Relaxed structures: P63/mmc BN(0001) on P63mc ZnS(0001)A [4H polytype]

9 cells of BN(0001) on 4 of ZnS(0001)A, with [2-1-10] along [11-20]; the film is strained by +1.1% and +1.1% in the plane and +0.5% along its normal. The learned potential PET-MAD placed the film on the substrate, for up to three pairs of terminations. DFT then relaxed up to 6 Å on each side of the interface, with the rest of the substrate held and the rest of the film rigid, and the same atoms of each slab alone.

The interface (54 B, 54 N, 32 S and 32 Zn atoms), relaxed in r2SCAN+rVV10:
172
Lattice="7.5918 0 0 -3.7959 6.5747 0 0 0 57.6" pbc="T T F"
S 3.794 2.159 6.842
S -1.864 5.505 6.844
S 1.863 5.505 6.844
Zn 3.795 0.009 7.721
Zn 2.279 3.515 7.777
Zn 5.309 3.516 7.775
Zn 3.794 6.139 7.776
S -0.002 0.02 10.04
S -1.886 3.282 10.04
S 1.881 3.282 10.04
S 3.795 0.003 10.067
Zn 1.915 1.089 10.825
Zn 5.675 1.089 10.824
Zn -0.002 4.406 10.824
Zn 3.793 4.386 10.836
S 1.898 1.096 13.157
S 5.694 1.096 13.157
S 0 4.383 13.157
S 3.796 4.383 13.157
Zn 0 0 13.936
Zn 3.796 0 13.936
Zn -1.898 3.287 13.936
Zn 1.898 3.287 13.936
S 0 0 16.26
S 3.796 0 16.26
S -1.898 3.287 16.26
S 1.898 3.287 16.26
Zn 0 2.192 17.039
Zn 3.796 2.192 17.039
Zn -1.898 5.479 17.039
Zn 1.898 5.479 17.039
S 0 2.192 19.369
S 3.796 2.192 19.369
S -1.898 5.479 19.369
S 1.898 5.479 19.369
Zn 0 0 20.149
Zn 3.796 0 20.149
Zn -1.898 3.287 20.149
Zn 1.898 3.287 20.149
S 0 0 22.472
S 3.796 0 22.472
S -1.898 3.287 22.472
S 1.898 3.287 22.472
Zn 1.898 1.096 23.251
Zn 5.694 1.096 23.251
Zn 0 4.383 23.251
Zn 3.796 4.383 23.251
S 1.899 1.095 25.538
S 5.695 1.171 25.596
S -0.065 4.344 25.595
S 3.863 4.344 25.595
Zn 1.899 3.301 26.238
Zn 0.013 6.567 26.238
Zn 3.785 6.567 26.238
Zn -1.897 3.286 26.719
S 1.9 3.288 28.544
S 0.005 6.571 28.544
S 3.796 6.571 28.544
Zn 1.901 5.477 28.778
S -1.895 3.286 29.188
Zn 0.226 2.061 29.654
Zn 3.576 2.061 29.654
Zn -1.895 5.734 29.654
S 1.901 1.093 31.064
N 0.631 0.375 34.126
N 3.164 0.375 34.126
N 5.693 0.375 34.074
B 0.634 1.835 34.104
B 3.161 1.835 34.105
B 5.693 1.837 34.073
N -0.633 2.567 34.068
N 1.898 2.568 34.125
N 4.428 2.567 34.068
B -0.633 4.028 34.073
B 1.897 4.026 34.092
B 4.428 4.028 34.073
N -1.898 4.759 34.068
N 0.632 4.758 34.074
N 3.163 4.759 34.074
B -1.899 6.223 34.105
B 0.63 6.221 34.093
B 3.164 6.221 34.092
B 0.627 0.374 37.371
B 3.158 0.374 37.371
B 5.688 0.374 37.371
N 0.627 1.836 37.372
N 3.158 1.836 37.372
N 5.688 1.835 37.369
B -0.638 2.566 37.37
B 1.892 2.566 37.371
B 4.423 2.566 37.37
N -0.638 4.027 37.369
N 1.892 4.027 37.371
N 4.423 4.027 37.369
B -1.903 4.758 37.37
B 0.627 4.758 37.371
B 3.158 4.758 37.371
N -1.904 6.218 37.372
N 0.627 6.219 37.371
N 3.157 6.218 37.371
N 0.623 0.378 40.651
N 3.154 0.378 40.651
N 5.684 0.378 40.651
B 0.623 1.839 40.651
B 3.154 1.839 40.651
B 5.684 1.839 40.651
N -0.642 2.569 40.651
N 1.889 2.569 40.651
N 4.419 2.569 40.651
B -0.642 4.03 40.651
B 1.888 4.03 40.651
B 4.419 4.03 40.651
N -1.907 4.761 40.651
N 0.623 4.761 40.651
N 3.154 4.761 40.651
B -1.907 6.222 40.651
B 0.623 6.222 40.651
B 3.154 6.222 40.651
B 0.623 0.378 43.904
B 3.154 0.378 43.904
B 5.684 0.378 43.904
N 0.623 1.839 43.904
N 3.154 1.839 43.904
N 5.684 1.839 43.904
B -0.642 2.569 43.904
B 1.889 2.569 43.904
B 4.419 2.569 43.904
N -0.642 4.03 43.904
N 1.888 4.03 43.904
N 4.419 4.03 43.904
B -1.907 4.761 43.904
B 0.623 4.761 43.904
B 3.154 4.761 43.904
N -1.907 6.222 43.904
N 0.623 6.222 43.904
N 3.154 6.222 43.904
N 0.622 0.374 47.285
N 3.153 0.374 47.285
N 5.684 0.374 47.285
B 0.623 1.835 47.286
B 3.153 1.835 47.286
B 5.684 1.835 47.286
N -0.643 2.566 47.285
N 1.888 2.566 47.285
N 4.418 2.566 47.285
B -0.643 4.026 47.286
B 1.888 4.026 47.286
B 4.419 4.026 47.286
N -1.908 4.757 47.285
N 0.622 4.757 47.285
N 3.153 4.757 47.285
B -1.908 6.218 47.286
B 0.623 6.218 47.286
B 3.153 6.218 47.286
B 0.637 0.377 50.637
B 3.168 0.377 50.637
B 5.698 0.377 50.637
N 0.637 1.839 50.637
N 3.167 1.839 50.637
N 5.698 1.839 50.637
B -0.628 2.569 50.637
B 1.902 2.569 50.637
B 4.433 2.569 50.637
N -0.628 4.03 50.637
N 1.902 4.03 50.637
N 4.433 4.03 50.637
B -1.894 4.761 50.637
B 0.637 4.761 50.637
B 3.168 4.761 50.637
N -1.894 6.222 50.637
N 0.637 6.222 50.637
N 3.167 6.222 50.637

The strained slab of P63/mmc BN(0001) alone (54 B and 54 N atoms), relaxed in r2SCAN+rVV10:
108
Lattice="7.5918 0 0 -3.7959 6.5747 0 0 0 30.24" pbc="T T F"
N 1.235 0.432 6.758
N 3.766 0.431 6.758
N 6.296 0.432 6.758
B -0.03 1.162 6.759
B 2.501 1.162 6.759
B 5.031 1.162 6.759
N -0.03 2.623 6.758
N 2.501 2.623 6.758
N 5.031 2.623 6.758
B -1.295 3.353 6.758
B 1.235 3.354 6.759
B 3.766 3.354 6.759
N -1.295 4.815 6.758
N 1.235 4.815 6.758
N 3.766 4.815 6.758
B -2.56 5.545 6.759
B -0.03 5.545 6.76
B 2.501 5.546 6.759
B 1.218 0.426 10.112
B 3.749 0.426 10.112
B 6.28 0.426 10.112
N -0.047 1.157 10.112
N 2.483 1.156 10.112
N 5.014 1.157 10.112
B -0.047 2.618 10.112
B 2.484 2.617 10.112
B 5.014 2.618 10.112
N -1.313 3.348 10.112
N 1.218 3.348 10.112
N 3.748 3.348 10.112
B -1.313 4.809 10.113
B 1.218 4.809 10.112
B 3.748 4.809 10.112
N -2.579 5.54 10.112
N -0.048 5.54 10.112
N 2.483 5.54 10.112
N 1.22 0.43 13.495
N 3.751 0.43 13.495
N 6.281 0.43 13.495
B -0.045 1.16 13.495
B 2.485 1.16 13.495
B 5.016 1.16 13.495
N -0.045 2.621 13.495
N 2.485 2.621 13.495
N 5.016 2.621 13.495
B -1.31 3.352 13.495
B 1.22 3.352 13.495
B 3.751 3.352 13.495
N -1.31 4.813 13.495
N 1.22 4.813 13.495
N 3.751 4.813 13.495
B -2.576 5.543 13.495
B -0.045 5.543 13.495
B 2.485 5.543 13.495
B 1.22 0.43 16.748
B 3.751 0.43 16.748
B 6.281 0.43 16.748
N -0.045 1.16 16.748
N 2.485 1.16 16.748
N 5.016 1.16 16.748
B -0.045 2.621 16.748
B 2.485 2.621 16.748
B 5.016 2.621 16.748
N -1.31 3.352 16.748
N 1.22 3.352 16.748
N 3.751 3.352 16.748
B -1.31 4.813 16.748
B 1.22 4.813 16.748
B 3.751 4.813 16.748
N -2.576 5.543 16.748
N -0.045 5.543 16.748
N 2.485 5.543 16.748
N 1.223 0.427 20.13
N 3.754 0.427 20.13
N 6.284 0.427 20.13
B -0.042 1.158 20.13
B 2.489 1.158 20.13
B 5.019 1.158 20.13
N -0.042 2.619 20.13
N 2.488 2.619 20.13
N 5.019 2.619 20.13
B -1.307 3.349 20.13
B 1.223 3.349 20.13
B 3.754 3.349 20.13
N -1.308 4.81 20.13
N 1.223 4.81 20.13
N 3.753 4.81 20.13
B -2.572 5.541 20.13
B -0.042 5.541 20.13
B 2.489 5.541 20.13
B 1.227 0.442 23.482
B 3.758 0.442 23.482
B 6.288 0.442 23.482
N -0.038 1.172 23.482
N 2.492 1.172 23.482
N 5.023 1.172 23.482
B -0.038 2.633 23.482
B 2.493 2.633 23.482
B 5.023 2.633 23.482
N -1.304 3.364 23.482
N 1.227 3.364 23.482
N 3.758 3.364 23.482
B -1.303 4.825 23.482
B 1.227 4.825 23.482
B 3.758 4.825 23.482
N -2.569 5.555 23.482
N -0.038 5.555 23.482
N 2.492 5.555 23.482

The interface (54 B, 54 N, 32 S and 32 Zn atoms), relaxed in r2SCAN+rVV10:
172
Lattice="7.5918 0 0 -3.7959 6.5747 0 0 0 57.6" pbc="T T F"
S -1.9 3.336 6.795
S -3.764 6.56 6.793
S -0.039 6.561 6.795
Zn -0.384 1.977 7.724
Zn 4.178 1.977 7.724
Zn -1.901 5.486 7.682
Zn 1.894 5.923 7.726
S 0.001 2.197 9.995
S 3.793 2.196 9.995
S -1.899 5.483 10.036
S 1.897 5.48 9.996
Zn -1.899 3.304 10.788
Zn 1.897 3.291 10.773
Zn -3.784 6.572 10.788
Zn -0.013 6.571 10.788
S 0 0 13.111
S 3.796 0 13.111
S -1.898 3.287 13.111
S 1.898 3.287 13.111
Zn 1.898 1.096 13.891
Zn 5.694 1.096 13.891
Zn 0 4.383 13.891
Zn 3.796 4.383 13.891
S 1.898 1.096 16.221
S 5.694 1.096 16.221
S 0 4.383 16.221
S 3.796 4.383 16.221
Zn 0 0 17.001
Zn 3.796 0 17.001
Zn -1.898 3.287 17.001
Zn 1.898 3.287 17.001
S 0 0 19.324
S 3.796 0 19.324
S -1.898 3.287 19.324
S 1.898 3.287 19.324
Zn 0 2.192 20.103
Zn 3.796 2.192 20.103
Zn -1.898 5.479 20.103
Zn 1.898 5.479 20.103
S 0 2.192 22.434
S 3.796 2.192 22.434
S -1.898 5.479 22.434
S 1.898 5.479 22.434
Zn 0 0 23.213
Zn 3.796 0 23.213
Zn -1.898 3.287 23.213
Zn 1.898 3.287 23.213
S 3.796 6.565 25.491
S -1.83 3.318 25.555
S 1.83 3.317 25.555
S 0 6.487 25.555
Zn 1.929 1.104 26.199
Zn 5.662 1.104 26.199
Zn 3.796 4.337 26.201
Zn 0 4.373 26.694
S 1.899 1.081 28.509
S 5.692 1.081 28.509
S 3.795 4.365 28.511
Zn 3.796 6.559 28.714
S -0.001 4.369 29.161
Zn 3.796 0.246 29.626
Zn 2.123 3.141 29.629
Zn 5.467 3.14 29.629
S 3.794 2.175 31.044
N 1.241 0.495 34.114
N 6.301 0.494 34.115
B -0.025 1.224 34.12
B 2.508 1.226 34.144
B 5.035 1.227 34.145
N -0.025 2.686 34.12
B -1.292 3.415 34.138
B 1.242 3.415 34.137
B 3.771 3.414 34.149
N -1.29 4.877 34.117
N 1.24 4.877 34.117
N 3.771 4.877 34.118
B -2.556 5.608 34.119
B -0.025 5.61 34.13
B 2.506 5.608 34.119
N 3.771 0.494 34.153
N 2.504 2.686 34.17
N 5.038 2.687 34.172
B 1.226 0.462 37.419
B 3.756 0.463 37.42
B 6.287 0.463 37.419
N -0.039 1.193 37.418
N 2.491 1.193 37.42
N 5.022 1.193 37.421
B -0.04 2.654 37.42
B 2.491 2.654 37.42
B 5.022 2.654 37.42
N -1.305 3.385 37.42
N 1.226 3.384 37.42
N 3.756 3.385 37.421
B -1.305 4.846 37.42
B 1.226 4.845 37.42
B 3.756 4.845 37.42
N -2.57 5.576 37.418
N -0.039 5.576 37.419
N 2.491 5.576 37.418
N 1.223 0.454 40.703
N 3.753 0.454 40.703
N 6.284 0.454 40.703
B -0.042 1.184 40.703
B 2.488 1.184 40.703
B 5.019 1.184 40.703
N -0.042 2.645 40.703
N 2.488 2.645 40.703
N 5.019 2.645 40.703
B -1.308 3.376 40.703
B 1.223 3.376 40.703
B 3.754 3.376 40.703
N -1.308 4.837 40.703
N 1.223 4.837 40.703
N 3.754 4.837 40.703
B -2.573 5.567 40.703
B -0.042 5.567 40.703
B 2.488 5.567 40.703
B 1.223 0.454 43.956
B 3.753 0.454 43.956
B 6.284 0.454 43.956
N -0.042 1.184 43.956
N 2.488 1.184 43.956
N 5.019 1.184 43.956
B -0.042 2.645 43.956
B 2.488 2.645 43.956
B 5.019 2.645 43.956
N -1.308 3.376 43.956
N 1.223 3.376 43.956
N 3.754 3.376 43.956
B -1.308 4.837 43.956
B 1.223 4.837 43.956
B 3.754 4.837 43.956
N -2.573 5.567 43.956
N -0.042 5.567 43.956
N 2.488 5.567 43.956
N 1.226 0.451 47.337
N 3.756 0.451 47.337
N 6.287 0.451 47.337
B -0.039 1.182 47.338
B 2.492 1.182 47.338
B 5.022 1.182 47.338
N -0.04 2.643 47.337
N 2.491 2.643 47.337
N 5.022 2.643 47.337
B -1.304 3.373 47.338
B 1.226 3.373 47.338
B 3.757 3.373 47.338
N -1.305 4.834 47.337
N 1.226 4.834 47.337
N 3.756 4.834 47.337
B -2.57 5.565 47.338
B -0.039 5.565 47.338
B 2.492 5.565 47.338
B 1.23 0.465 50.689
B 3.761 0.465 50.689
B 6.291 0.465 50.689
N -0.035 1.196 50.689
N 2.495 1.196 50.689
N 5.026 1.196 50.689
B -0.035 2.657 50.689
B 2.495 2.657 50.689
B 5.026 2.657 50.689
N -1.301 3.387 50.689
N 1.23 3.387 50.689
N 3.76 3.387 50.689
B -1.3 4.848 50.689
B 1.23 4.848 50.689
B 3.761 4.848 50.689
N -2.566 5.579 50.689
N -0.035 5.579 50.689
N 2.495 5.579 50.689
